Relaxed structures from a DFT study of these cases:
- the N-O pair (N off-centre on a vacant Ni site and O off-centre on a vacant Ni site) in NiAl (Pm-3m); CsCl type structure, 108-site supercell
- N off-centre on a vacant Ni site in NiAl (Pm-3m); CsCl type structure, 108-site supercell
- O off-centre on a vacant Ni site in NiAl (Pm-3m); CsCl type structure, 108-site supercell

They can include metastable forms, forms that only their symmetry keeps from distorting, and reference structures, such as a clean host or a free molecule. Many lattices were held, and may come from another functional. Learned potentials proposed many of the starting structures, and made any amorphous part.

A supercell with N in place of Al (53 Al, 1 N and 54 Ni atoms), relaxed in r2SCAN:
108
Lattice="8.5863 0 8.5863 0 8.5863 8.5863 -8.5863 0 8.5863" pbc="T T T"
Al -1.443 1.431 4.305
Al 1.431 1.431 4.293
Ni 2.865 0.002 5.727
Ni 5.722 0.002 5.727
Ni 0.008 2.864 5.722
Ni 2.865 2.86 5.727
Ni -5.648 0.076 5.8
Ni -2.938 0.076 5.8
Ni -2.938 2.786 5.8
N -4.293 1.431 7.155
Al -1.386 1.431 7.155
Al 1.439 1.431 7.155
Al 4.293 1.431 7.155
Al -1.443 4.281 7.155
Al 1.431 4.293 7.155
Ni -5.648 0.076 8.51
Ni -2.938 0.076 8.51
Ni -5.648 2.786 8.51
Ni -2.938 2.786 8.51
Ni 2.865 0.002 8.584
Ni 5.722 0.002 8.584
Ni 0.008 2.864 8.588
Ni 2.865 2.86 8.584
Ni 5.722 2.86 8.584
Ni 0 5.724 8.59
Ni 2.86 5.717 8.588
Al -7.144 1.431 10.006
Al -1.443 1.431 10.006
Al 1.431 1.431 10.018
Al 4.293 1.431 10.01
Al 7.155 1.431 10.018
Al -4.293 4.281 10.006
Al -1.454 4.27 9.994
Al 1.427 4.297 10.021
Al 4.293 4.293 10.018
Al -1.427 7.152 10.021
Al 1.454 7.178 9.994
Al -4.293 1.431 10.062
Ni 0 2.866 11.448
Ni 2.86 2.864 11.441
Ni 5.726 2.864 11.441
Ni -2.858 5.724 11.448
Ni 0 5.724 11.448
Ni 2.858 5.724 11.448
Ni 0 8.582 11.448
Ni -5.726 2.864 11.456
Ni -2.86 2.864 11.456
Ni 2.86 8.584 11.456
Al 4.293 1.431 12.834
Al -4.293 1.431 12.887
Al -1.431 1.431 12.879
Al 1.443 1.431 12.891
Al -7.159 4.297 12.876
Al -4.293 4.293 12.879
Al -1.427 4.297 12.876
Al 1.454 4.27 12.902
Al 4.293 4.281 12.891
Al 7.132 4.27 12.902
Al -4.293 7.167 12.891
Al -1.454 7.178 12.902
Al 1.427 7.152 12.876
Al 4.293 7.155 12.879
Ni -2.865 2.86 14.313
Ni -0.008 2.864 14.308
Ni -5.726 5.717 14.308
Ni -2.86 5.717 14.308
Ni 0 5.724 14.307
Ni 2.86 5.732 14.308
Ni 5.726 5.732 14.308
Ni 0.008 8.584 14.308
Ni 2.938 2.786 14.387
Al -1.439 1.431 15.742
Al 1.386 1.431 15.742
Al -4.293 4.285 15.742
Al -1.431 4.293 15.742
Al 1.443 4.281 15.742
Al 4.293 4.338 15.742
Al -4.293 7.11 15.742
Al -7.144 7.167 15.742
Al -1.443 7.167 15.742
Al 1.431 7.155 15.742
Al 4.293 7.163 15.742
Al 7.155 7.155 15.742
Ni -0.008 2.864 17.175
Ni -2.86 5.717 17.175
Ni 0 5.724 17.177
Ni 2.86 5.732 17.175
Ni 5.726 5.732 17.175
Ni 0.008 8.584 17.175
Ni 8.579 8.584 17.175
Al -1.427 4.297 18.607
Al 1.454 4.27 18.581
Al -4.293 7.167 18.592
Al -1.454 7.178 18.581
Al 1.427 7.152 18.607
Al 4.293 7.155 18.604
Ni 0 2.866 20.035
Ni -2.858 5.724 20.035
Ni 0 5.724 20.035
Ni 2.858 5.724 20.035
Ni -2.86 8.584 20.042
Ni 0 8.582 20.035
Ni 2.86 8.584 20.027
Ni 5.726 8.584 20.027
Al -1.427 7.152 21.462
Al 1.454 7.178 21.489
Ni 0 5.724 22.893
Ni -0.008 8.584 22.895

A supercell with N in place of Al (53 Al, 1 N and 54 Ni atoms), relaxed in r2SCAN:
108
Lattice="8.5863 0 8.5863 0 8.5863 8.5863 -8.5863 0 8.5863" pbc="T T T"
Ni -0.019 -0.001 0.024
Al 1.441 1.437 4.283
Al -1.366 1.462 4.256
Ni 0.027 0.005 5.73
Ni 2.82 0.005 5.73
Ni -2.807 2.879 5.716
Ni 0.019 2.886 5.724
Ni 2.859 2.857 5.722
Ni -0.016 5.696 5.72
Ni -2.48 0.046 5.77
Al 4.293 1.422 7.146
Al 1.439 1.442 7.166
Al -1.38 1.485 7.209
Al -1.436 4.29 7.167
Al 1.436 4.291 7.166
Ni 0.019 -0.001 8.61
Ni -5.7 2.84 8.564
Ni -2.886 2.84 8.564
Ni 0.031 2.887 8.611
Ni 2.885 2.868 8.592
Ni 5.702 2.868 8.592
Ni -0.018 5.702 8.605
Al -7.15 1.443 10.014
Al -4.293 1.408 9.962
Al -1.436 1.443 10.014
Al 1.436 1.442 10.015
Al 4.293 1.418 10.021
Al 7.15 1.442 10.015
Al -4.293 4.289 10.014
Al -1.458 4.284 10.008
Al 1.462 4.298 10.022
Al 4.293 4.297 10.021
Al -1.435 7.142 10.012
Al 1.439 7.146 10.015
Ni -5.723 0.003 11.448
Ni -2.864 0.003 11.448
Ni 2.84 0.004 11.408
Ni 5.746 0.004 11.408
Ni -5.703 2.854 11.436
Ni -2.884 2.854 11.436
Ni -0.018 2.881 11.426
Ni 0.017 5.707 11.431
Ni 0.016 8.582 11.42
Ni 2.888 2.824 11.486
Ni 5.698 2.824 11.486
Ni -5.722 5.744 11.468
Ni -2.864 5.744 11.468
Ni 2.884 5.726 11.45
Ni 5.702 5.726 11.45
Al 1.366 1.462 12.842
Al -4.293 1.419 12.883
Al -1.441 1.437 12.869
Al -7.152 4.288 12.866
Al -4.293 4.287 12.885
Al -1.435 4.288 12.866
Al 1.439 4.291 12.871
Al 4.293 4.277 12.906
Al 7.148 4.291 12.871
Al -4.293 7.142 12.866
Al -1.378 7.131 12.855
Al 1.441 7.15 12.874
Al 4.293 7.167 12.891
Al 4.293 1.39 13.002
N -4.293 8.495 14.219
Ni -2.82 0.005 14.316
Ni -0.028 0.005 14.316
Ni -2.859 2.857 14.308
Ni -0.019 2.886 14.31
Ni 2.807 2.879 14.302
Ni -5.746 5.684 14.315
Ni -2.84 5.684 14.315
Ni 0.016 5.696 14.307
Ni 2.864 5.724 14.314
Ni 5.723 5.724 14.314
Ni 2.48 0.046 14.356
Al 4.293 4.237 15.719
Al -4.293 4.297 15.729
Al 1.441 7.145 15.747
Al 7.145 7.145 15.747
Al 4.293 7.159 15.73
Al -4.293 7.277 15.701
Al -1.439 1.442 15.752
Al 1.379 1.485 15.796
Al -1.436 4.291 15.752
Al 1.436 4.29 15.753
Al -7.221 7.118 15.773
Al -1.366 7.118 15.773
Ni -5.698 5.762 17.135
Ni -2.888 5.762 17.135
Ni -0.031 2.887 17.197
Ni 0.018 5.702 17.191
Ni 2.884 5.712 17.165
Ni 5.703 5.712 17.165
Ni -5.779 8.578 17.189
Ni -2.807 8.578 17.189
Ni 2.859 8.584 17.167
Ni 5.727 8.584 17.167
Al -1.462 4.298 18.608
Al 1.458 4.284 18.595
Al -1.439 7.146 18.601
Al 1.435 7.142 18.599
Al -4.293 7.182 18.588
Al 4.293 7.161 18.598
Ni 0.018 2.881 20.012
Ni -0.017 5.707 20.018
Ni -0.016 8.582 20.006
Al 1.378 7.131 21.441
Al -1.441 7.15 21.46

A supercell with N in place of Al (53 Al, 1 N and 54 Ni atoms), relaxed in r2SCAN:
108
Lattice="8.5863 0 8.5863 0 8.5863 8.5863 -8.5863 0 8.5863" pbc="T T T"
Ni 0.001 -0.001 0.012
Ni -2.85 -0.001 2.863
Ni 0 0.014 2.862
Ni 2.85 -0.001 2.861
Al -1.445 1.44 4.307
Al 1.428 1.444 4.291
Ni -0.001 -0.001 5.712
Ni 2.849 0.008 5.711
Ni -0.009 2.863 5.74
Ni 2.868 2.862 5.73
Ni -2.934 2.781 5.796
Al -1.428 1.388 7.155
Al 1.428 1.432 7.155
Al 4.293 1.434 7.155
N -4.293 2.678 7.155
Al -1.43 4.311 7.155
Al 1.431 4.292 7.155
Ni -5.652 2.781 8.514
Ni -2.934 2.781 8.514
Ni -0.001 -0.001 8.598
Ni 2.849 0.008 8.6
Ni 5.738 0.008 8.6
Ni -0.009 2.863 8.57
Ni 2.868 2.862 8.581
Ni 5.718 2.862 8.581
Ni -0.002 5.722 8.596
Ni 2.859 5.718 8.59
Al -7.141 1.44 10.003
Al -4.293 1.388 10.021
Al -1.445 1.44 10.003
Al 1.428 1.444 10.02
Al 4.293 1.432 10.02
Al 7.158 1.444 10.02
Al -4.293 4.311 10.018
Al -1.455 4.27 9.994
Al 1.43 4.283 10.018
Al 4.293 4.292 10.017
Al -1.417 7.158 10.031
Al 1.431 7.155 10.018
Ni -2.85 -0.001 11.447
Ni 0 0.014 11.448
Ni 2.85 -0.001 11.45
Ni -5.708 2.863 11.439
Ni -2.878 2.863 11.439
Ni 0 2.865 11.448
Ni -2.852 5.722 11.446
Ni 0 5.705 11.448
Ni 2.878 2.863 11.458
Ni 5.708 2.863 11.458
Ni 2.852 5.722 11.451
Al -4.293 1.432 12.877
Al -1.428 1.444 12.877
Al 1.445 1.44 12.894
Al 4.293 1.388 12.876
Al -7.156 4.283 12.878
Al -4.293 4.292 12.88
Al -1.43 4.283 12.878
Al 1.455 4.27 12.903
Al 4.293 4.311 12.879
Al 7.131 4.27 12.903
Al -4.293 7.148 12.882
Al -1.431 7.155 12.879
Al 1.417 7.158 12.866
Al 4.293 7.171 12.868
Ni -2.849 0.008 14.297
Ni 0.001 -0.001 14.298
Ni -2.868 2.862 14.316
Ni 0.009 2.863 14.326
Ni -5.728 5.718 14.307
Ni -2.859 5.718 14.307
Ni 0.002 5.722 14.301
Ni 2.847 5.775 14.295
Ni 5.74 5.775 14.295
Ni -5.737 8.556 14.298
Ni -2.85 8.556 14.298
Ni 2.934 2.781 14.383
Al -1.428 1.432 15.742
Al 1.428 1.388 15.742
Al -4.293 4.303 15.742
Al -1.431 4.292 15.742
Al 1.43 4.311 15.742
Al 4.293 4.538 15.742
Al -7.153 7.148 15.742
Al -1.433 7.148 15.742
Al -4.293 7.193 15.742
Al 1.42 7.171 15.742
Al 4.293 7.224 15.742
Al 7.166 7.171 15.742
Ni 0.009 2.863 17.157
Ni -2.859 5.718 17.176
Ni 0.002 5.722 17.183
Ni 2.847 5.775 17.188
Ni 5.74 5.775 17.188
Ni -5.737 8.556 17.185
Ni -2.85 8.556 17.185
Al -1.43 4.283 18.605
Al 1.455 4.27 18.58
Al -4.293 7.148 18.602
Al -1.431 7.155 18.604
Al 1.417 7.158 18.618
Al 4.293 7.171 18.615
Ni 0 2.865 20.035
Ni -2.852 5.722 20.037
Ni 0 5.705 20.035
Ni 2.852 5.722 20.033
Al -1.417 7.158 21.452
Al 1.431 7.155 21.466
Ni -0.002 5.722 22.887

A supercell with N in place of Ni (54 Al, 1 N and 53 Ni atoms), relaxed in r2SCAN:
108
Lattice="8.5863 0 8.5863 0 8.5863 8.5863 -8.5863 0 8.5863" pbc="T T T"
Ni -2.915 0 2.915
Ni 0 0 2.862
Ni 2.862 0 2.862
Al -1.423 1.441 4.283
Al 1.433 1.429 4.295
N -5.724 0 5.724
Ni -2.745 0 5.724
Ni 0 0 5.724
Ni 2.862 0 5.724
Ni 5.724 0 5.724
Ni -2.915 2.809 5.724
Ni 0 2.862 5.724
Ni 2.862 2.862 5.724
Al -4.354 1.37 7.095
Al -1.431 4.293 7.142
Al -1.423 1.441 7.165
Al 1.433 1.429 7.154
Al 4.291 1.429 7.154
Al 1.421 4.285 7.165
Ni -8.534 0 8.534
Ni -2.915 0 8.534
Ni -5.724 2.809 8.534
Ni 0 0 8.587
Ni 2.862 0 8.587
Ni 5.724 0 8.587
Ni -2.862 2.863 8.587
Ni -0.001 2.863 8.587
Ni 2.862 2.862 8.587
Ni 5.725 2.863 8.587
Ni -2.861 5.724 8.587
Ni 0 5.724 8.587
Ni -5.724 0 8.704
Al -7.165 1.441 10.025
Al -4.283 1.441 10.025
Al -1.431 1.418 10.017
Al 1.421 1.441 10.009
Al 4.303 1.441 10.009
Al 7.155 1.418 10.017
Al -4.307 4.293 10.017
Al -1.431 4.293 10.017
Al 1.444 4.293 10.017
Al 4.28 4.293 10.017
Al 1.421 7.145 10.025
Al -1.431 7.169 10.017
Ni 2.862 0 11.331
Ni -2.862 0 11.448
Ni -5.724 2.862 11.448
Ni -2.861 2.863 11.448
Ni 0 2.863 11.448
Ni 5.725 2.863 11.448
Ni 8.586 2.863 11.448
Ni -2.862 5.724 11.448
Ni -0.001 5.724 11.448
Ni 2.862 5.724 11.448
Ni 5.725 5.724 11.448
Ni 0.053 0 11.501
Ni 2.862 2.809 11.501
Ni -5.724 5.777 11.501
Al -4.295 1.429 12.881
Al -1.439 1.441 12.869
Al 1.492 1.37 12.94
Al 4.232 1.37 12.94
Al -7.165 4.285 12.869
Al -4.283 4.285 12.869
Al -1.431 4.293 12.893
Al 1.421 4.301 12.869
Al 4.303 4.301 12.869
Al 7.155 4.293 12.893
Al -1.423 7.145 12.869
Al -4.354 7.216 12.94
Al 1.433 7.157 12.881
Al 4.291 7.157 12.881
Ni -0.118 0 14.311
Ni 0.053 2.809 14.311
Ni -2.862 2.862 14.311
Ni 2.862 2.98 14.311
Ni -5.724 5.607 14.311
Ni 0 5.724 14.311
Ni 2.862 5.724 14.311
Ni 5.724 5.724 14.311
Ni -8.534 5.777 14.311
Ni -2.915 5.777 14.311
Al 1.492 1.37 15.681
Al -1.431 4.293 15.728
Al -7.095 7.216 15.681
Al -4.354 7.216 15.681
Al 1.433 7.157 15.74
Al 4.291 7.157 15.74
Al -1.439 1.441 15.752
Al -4.283 4.285 15.752
Al 1.421 4.301 15.752
Al 4.303 4.301 15.752
Al -1.423 7.145 15.752
Al 7.147 7.145 15.752
Ni -5.724 5.777 17.12
Ni 0 2.863 17.173
Ni -2.862 5.724 17.173
Ni -0.001 5.724 17.173
Ni 2.862 5.724 17.173
Al -1.431 4.293 18.604
Al 1.444 4.293 18.604
Al -4.283 7.145 18.612
Al 1.421 7.145 18.596
Al 4.303 7.145 18.596
Al -1.431 7.169 18.604
Ni 0 5.724 20.034
Al -1.439 7.145 21.456
Al 1.492 7.216 21.527

A supercell with interstitial N (54 Al, 1 N and 54 Ni atoms), relaxed in r2SCAN:
109
Lattice="8.5863 0 8.5863 0 8.5863 8.5863 -8.5863 0 8.5863" pbc="T T T"
Al -1.43 1.433 4.299
Al 1.42 1.437 4.287
Ni -0.001 2.873 5.72
Ni -0.002 5.732 5.734
N 5.724 0.745 7.155
Al -4.283 1.425 7.155
Al -1.441 1.425 7.155
Al 1.377 1.431 7.155
Al 4.064 1.469 7.155
Al -1.434 4.296 7.155
Al 1.429 4.294 7.155
Ni -2.862 2.871 8.584
Ni -0.001 2.873 8.59
Ni 2.846 2.878 8.618
Ni 5.724 2.87 8.628
Ni -0.002 5.732 8.577
Al -7.144 1.437 10.023
Al -4.294 1.433 10.012
Al -1.43 1.433 10.012
Al 1.42 1.437 10.023
Al -4.288 4.3 10.01
Al -1.436 4.3 10.01
Al 1.425 4.305 10.016
Al 4.3 4.292 10.018
Al -1.401 7.127 10.05
Al 1.442 7.135 10.022
Al 4.249 1.446 10.069
Al 7.199 1.446 10.069
Ni -5.731 2.882 11.432
Ni -2.862 2.868 11.435
Ni 0.006 2.882 11.432
Ni 2.862 5.712 11.439
Ni 5.724 5.709 11.437
Ni -2.862 8.578 11.447
Ni 2.84 8.576 11.441
Ni -8.58 2.882 11.464
Ni 2.856 2.882 11.464
Ni 5.724 2.868 11.462
Ni -5.724 5.712 11.458
Ni -2.862 5.709 11.46
Ni 0 5.712 11.458
Ni 0.022 8.576 11.456
Al -4.337 1.446 12.828
Al -1.387 1.446 12.828
Al 4.263 7.127 12.847
Al 1.442 1.437 12.874
Al 4.292 1.433 12.885
Al -7.162 4.305 12.881
Al -4.286 4.292 12.879
Al -1.438 4.292 12.879
Al 1.437 4.305 12.881
Al 4.298 4.3 12.887
Al 7.15 4.3 12.887
Al -4.293 7.149 12.882
Al -1.431 7.149 12.882
Al 1.42 7.135 12.875
Ni -5.74 2.878 14.279
Ni -2.862 2.87 14.269
Ni 0.016 2.878 14.279
Ni 2.863 2.873 14.307
Ni 5.724 2.871 14.313
Ni -5.712 5.714 14.317
Ni -2.862 5.734 14.319
Ni -0.012 5.714 14.317
Ni 2.865 5.732 14.32
Ni 5.724 5.747 14.331
Ni -5.724 8.575 14.303
Ni -2.862 8.581 14.272
Ni -0.001 8.575 14.303
Ni 2.807 8.565 14.295
Al 1.486 1.431 15.742
Al -1.202 1.469 15.742
Al -4.286 4.286 15.742
Al -1.438 4.286 15.742
Al 1.433 4.294 15.742
Al 4.296 4.296 15.742
Al -7.137 7.147 15.742
Al 1.412 7.147 15.742
Al -4.282 7.165 15.742
Al -1.442 7.165 15.742
Al 4.295 7.188 15.742
Al 7.154 7.188 15.742
Ni 0.016 2.878 17.204
Ni 2.863 2.873 17.176
Ni -5.712 5.714 17.166
Ni -2.862 5.734 17.164
Ni -0.012 5.714 17.166
Ni 2.865 5.732 17.163
Ni 5.724 5.747 17.152
Ni -8.531 8.565 17.188
Ni -5.724 8.575 17.18
Ni -2.862 8.581 17.211
Ni -0.001 8.575 17.18
Ni 2.807 8.565 17.188
Ni 5.724 8.55 17.445
Al -1.438 4.292 18.604
Al 1.437 4.305 18.602
Al -4.293 7.149 18.601
Al -1.431 7.149 18.601
Al 1.42 7.135 18.609
Al 4.263 7.127 18.636
Ni 0 5.712 20.025
Ni -2.862 8.578 20.036
Ni 0.022 8.576 20.027
Ni 2.84 8.576 20.042
Al -1.401 7.127 21.434
Al 1.442 7.135 21.461
Ni -2.862 8.55 22.625
Ni 0.055 8.565 22.881

A supercell with O in place of Al (53 Al, 54 Ni and 1 O atoms), relaxed in r2SCAN:
108
Lattice="8.5863 0 8.5863 0 8.5863 8.5863 -8.5863 0 8.5863" pbc="T T T"
Al -1.433 1.431 4.295
Al 1.431 1.431 4.293
Ni -5.717 0.007 5.732
Ni -2.87 0.007 5.732
Ni -0.002 0.006 5.73
Ni -2.87 2.855 5.732
Ni -0.002 2.856 5.73
O -4.293 1.431 7.155
Al -1.44 1.431 7.155
Al 1.442 1.431 7.155
Al 4.293 1.431 7.155
Al -1.433 4.291 7.155
Al 1.431 4.293 7.155
Ni -5.717 0.007 8.579
Ni -2.87 0.007 8.579
Ni -0.002 0.006 8.58
Ni -5.717 2.855 8.579
Ni -2.87 2.855 8.579
Ni -0.002 2.856 8.58
Ni 2.856 2.869 8.593
Ni 0 5.724 8.588
Al -7.153 1.431 10.016
Al -4.293 1.431 10.008
Al -1.433 1.431 10.016
Al 1.431 1.431 10.017
Al 4.293 1.431 10.007
Al 7.155 1.431 10.017
Al -4.293 4.291 10.016
Al -1.443 4.281 10.005
Al 1.428 4.297 10.021
Al 4.293 4.293 10.017
Al -1.428 7.152 10.021
Al 1.443 7.167 10.005
Ni -5.718 0.006 11.447
Ni -2.868 0.006 11.447
Ni -5.718 2.856 11.447
Ni -2.868 2.856 11.447
Ni 0 2.864 11.448
Ni -2.86 5.724 11.448
Ni 0 5.724 11.448
Ni 2.86 5.724 11.448
Ni 0 8.584 11.448
Ni 2.868 0.006 11.45
Ni 5.718 0.006 11.45
Ni 2.868 2.856 11.45
Ni 5.718 2.856 11.45
Al -4.293 1.431 12.89
Al -1.431 1.431 12.879
Al 1.433 1.431 12.881
Al 4.293 1.431 12.888
Al -7.159 4.297 12.876
Al -4.293 4.293 12.879
Al -1.428 4.297 12.876
Al 1.443 4.281 12.892
Al 4.293 4.291 12.881
Al 7.143 4.281 12.892
Al -4.293 7.157 12.881
Al -1.443 7.167 12.892
Al 1.428 7.152 12.876
Al 4.293 7.155 12.879
Ni 0.002 0.006 14.317
Ni -5.731 2.869 14.304
Ni -2.856 2.869 14.304
Ni 0.002 2.856 14.317
Ni 2.87 2.855 14.318
Ni -5.718 5.726 14.317
Ni -2.868 5.726 14.317
Ni 0 5.724 14.309
Ni 2.868 5.723 14.317
Ni 5.718 5.723 14.317
Ni 2.856 8.58 14.304
Al -1.442 1.431 15.742
Al 1.44 1.431 15.742
Al -4.293 4.283 15.742
Al -1.431 4.293 15.742
Al 1.433 4.291 15.742
Al 4.293 4.284 15.742
Al -7.153 7.157 15.742
Al -4.293 7.164 15.742
Al -1.433 7.157 15.742
Al 1.431 7.155 15.742
Al 4.293 7.166 15.742
Al 7.155 7.155 15.742
Ni 0.002 0.006 17.167
Ni -2.856 2.869 17.179
Ni 0.002 2.856 17.167
Ni -5.718 5.726 17.167
Ni -2.868 5.726 17.167
Ni 0 5.724 17.175
Ni 2.868 5.723 17.167
Ni 5.718 5.723 17.167
Ni 2.856 8.58 17.179
Ni 5.731 8.58 17.179
Al -1.428 4.297 18.607
Al 1.443 4.281 18.592
Al -4.293 7.157 18.602
Al -1.443 7.167 18.592
Al 1.428 7.152 18.607
Al 4.293 7.155 18.604
Ni 0 2.864 20.035
Ni -2.86 5.724 20.035
Ni 0 5.724 20.035
Ni 2.86 5.724 20.035
Ni 0 8.584 20.035
Al -1.428 7.152 21.462
Al 1.443 7.167 21.478
Ni 0 5.724 22.895
Ni -2.856 8.58 22.89

A supercell with O in place of Al (53 Al, 54 Ni and 1 O atoms), relaxed in r2SCAN:
108
Lattice="8.5863 0 8.5863 0 8.5863 8.5863 -8.5863 0 8.5863" pbc="T T T"
Ni 0 2.862 2.862
Al -1.432 1.427 4.294
Al 1.431 1.425 4.293
Ni -2.845 0.044 5.707
Ni 0.002 0.004 5.739
Ni 0.004 2.865 5.717
O -4.293 0.163 7.155
Al 1.437 1.435 7.155
Al 4.293 1.432 7.155
Al -1.426 1.464 7.155
Al -1.434 4.291 7.155
Al 1.425 4.29 7.155
Ni -5.742 0.044 8.604
Ni -2.845 0.044 8.604
Ni 0.002 0.004 8.572
Ni -2.854 2.866 8.594
Ni 0.004 2.865 8.594
Ni 2.854 2.868 8.595
Ni -2.865 5.715 8.584
Ni -0.006 5.723 8.595
Ni 2.852 5.715 8.597
Al -7.155 1.427 10.017
Al -1.432 1.427 10.017
Al 1.431 1.425 10.018
Al 4.293 1.435 10.011
Al 7.156 1.425 10.018
Al -4.293 1.464 10.022
Al -4.293 4.291 10.015
Al -1.435 4.288 10.014
Al 1.423 4.296 10.025
Al 4.293 4.29 10.024
Al -1.432 7.16 10.017
Al 1.438 7.173 10.011
Ni 2.876 0.004 11.446
Ni 5.71 0.004 11.446
Ni 0 2.862 11.448
Ni 2.855 2.865 11.444
Ni 5.732 2.865 11.444
Ni -2.854 5.723 11.443
Ni 0 5.732 11.448
Ni 0 8.585 11.448
Ni -5.71 0.004 11.451
Ni -2.876 0.004 11.451
Ni -5.732 2.865 11.453
Ni -2.855 2.865 11.453
Ni 2.854 5.723 11.454
Ni 5.733 5.723 11.454
Al -4.293 1.435 12.885
Al -1.431 1.425 12.879
Al 1.432 1.427 12.88
Al 4.293 1.464 12.875
Al -7.163 4.296 12.872
Al -4.293 4.29 12.873
Al -1.423 4.296 12.872
Al 1.435 4.288 12.883
Al 4.293 4.291 12.882
Al 7.152 4.288 12.883
Al -4.293 7.139 12.859
Al -1.438 7.173 12.886
Al 1.432 7.16 12.88
Al 4.293 7.153 12.886
Ni -0.002 0.004 14.325
Ni 2.845 0.044 14.293
Ni -5.733 2.868 14.302
Ni -2.854 2.868 14.302
Ni -0.004 2.865 14.303
Ni 2.854 2.866 14.303
Ni 5.732 2.866 14.303
Ni -5.735 5.715 14.3
Ni -2.852 5.715 14.3
Ni 0.006 5.723 14.302
Ni 2.865 5.715 14.313
Ni 5.722 5.715 14.313
Ni 8.581 5.723 14.302
Ni 2.864 8.585 14.313
Ni 5.722 8.585 14.313
Al -1.437 1.435 15.742
Al 1.426 1.464 15.742
Al 4.293 4.24 15.742
Al -4.293 4.251 15.742
Al -1.425 4.29 15.742
Al 1.434 4.291 15.742
Al -4.293 6.974 15.742
Al -7.175 7.139 15.742
Al -1.411 7.139 15.742
Al 4.293 7.148 15.742
Al 1.438 7.153 15.742
Al 7.148 7.153 15.742
Ni -0.002 0.004 17.158
Ni -2.854 2.868 17.181
Ni -0.004 2.865 17.18
Ni 2.854 2.866 17.18
Ni -2.852 5.715 17.183
Ni 0.006 5.723 17.181
Ni 2.865 5.715 17.17
Ni 2.864 8.585 17.17
Ni 5.722 8.585 17.17
Al -1.423 4.296 18.612
Al 1.435 4.288 18.6
Al -4.293 7.139 18.624
Al -1.438 7.173 18.597
Al 1.432 7.16 18.603
Al 4.293 7.153 18.597
Ni 0 5.732 20.035
Ni 2.854 5.723 20.029
Ni 0 8.585 20.035
Al -1.432 7.16 21.467
Al 1.438 7.173 21.473

A supercell with O in place of Ni (54 Al, 53 Ni and 1 O atoms), relaxed in r2SCAN:
108
Lattice="8.5863 0 8.5863 0 8.5863 8.5863 -8.5863 0 8.5863" pbc="T T T"
Ni -2.911 0 2.911
Ni 0 0 2.862
Al -1.422 1.442 4.283
Al 1.433 1.429 4.295
O -5.724 0 5.724
Ni -2.746 0 5.724
Ni -0.004 0 5.724
Ni 2.862 0 5.724
Ni -2.911 2.813 5.724
Ni 0 2.863 5.724
Al -4.338 1.387 7.111
Al -1.431 4.293 7.142
Al -1.422 1.442 7.166
Al 1.433 1.429 7.153
Al 4.291 1.429 7.153
Al 1.421 4.284 7.166
Ni -8.537 0 8.537
Ni -2.911 0 8.537
Ni -5.724 2.813 8.537
Ni 0 0 8.587
Ni 2.862 0 8.591
Ni 5.725 0 8.587
Ni -2.859 2.865 8.589
Ni -0.001 2.863 8.587
Ni 2.862 2.863 8.587
Ni 5.725 2.863 8.587
Ni -2.861 5.724 8.587
Ni -0.003 5.721 8.589
Ni -5.724 0 8.702
Al -7.166 1.442 10.027
Al -4.283 1.442 10.027
Al -1.431 1.418 10.017
Al 1.421 1.442 10.008
Al 4.304 1.442 10.008
Al 7.155 1.418 10.017
Al -4.307 4.293 10.017
Al -1.431 4.293 10.017
Al 1.445 4.293 10.017
Al 4.28 4.293 10.017
Al 1.421 7.145 10.027
Al -1.431 7.169 10.017
Ni 2.862 0 11.333
Ni -5.724 0 11.444
Ni -2.862 0 11.448
Ni -5.724 2.863 11.448
Ni -2.861 2.863 11.448
Ni -0.003 2.865 11.446
Ni 5.727 2.865 11.446
Ni 8.586 2.863 11.448
Ni -2.859 5.721 11.446
Ni -0.001 5.724 11.448
Ni 2.862 5.724 11.448
Ni 5.725 5.724 11.448
Ni 0.049 0 11.498
Ni 2.862 2.813 11.498
Ni -5.724 5.773 11.498
Al -4.295 1.429 12.882
Al -1.441 1.442 12.869
Al 1.475 1.387 12.924
Al 4.249 1.387 12.924
Al -7.166 4.284 12.869
Al -4.283 4.284 12.869
Al -1.431 4.293 12.893
Al 1.421 4.303 12.869
Al 4.304 4.303 12.869
Al 7.155 4.293 12.893
Al -1.422 7.145 12.869
Al -4.338 7.2 12.924
Al 1.433 7.158 12.882
Al 4.291 7.158 12.882
Ni -2.858 0 14.311
Ni -0.116 0 14.311
Ni 0.049 2.813 14.311
Ni -5.724 2.866 14.311
Ni -2.862 2.863 14.311
Ni 2.862 2.978 14.311
Ni -5.724 5.608 14.311
Ni 0 5.724 14.311
Ni 2.862 5.72 14.311
Ni 5.725 5.724 14.311
Ni -8.537 5.773 14.311
Ni -2.911 5.773 14.311
Al 1.475 1.387 15.697
Al -1.431 4.293 15.728
Al -7.111 7.2 15.697
Al -4.338 7.2 15.697
Al 1.433 7.158 15.739
Al 4.291 7.158 15.739
Al -1.441 1.442 15.752
Al -4.283 4.284 15.752
Al 1.421 4.303 15.752
Al 4.304 4.303 15.752
Al -1.422 7.145 15.752
Al 7.146 7.145 15.752
Ni -5.724 5.773 17.123
Ni -0.003 2.865 17.175
Ni -2.859 5.721 17.175
Ni -0.001 5.724 17.173
Ni 2.862 5.724 17.173
Al -1.431 4.293 18.604
Al 1.445 4.293 18.604
Al -4.283 7.145 18.613
Al 1.421 7.145 18.594
Al 4.304 7.145 18.594
Al -1.431 7.169 18.604
Ni -0.003 5.721 20.032
Al -1.441 7.145 21.455
Al 1.475 7.2 21.51
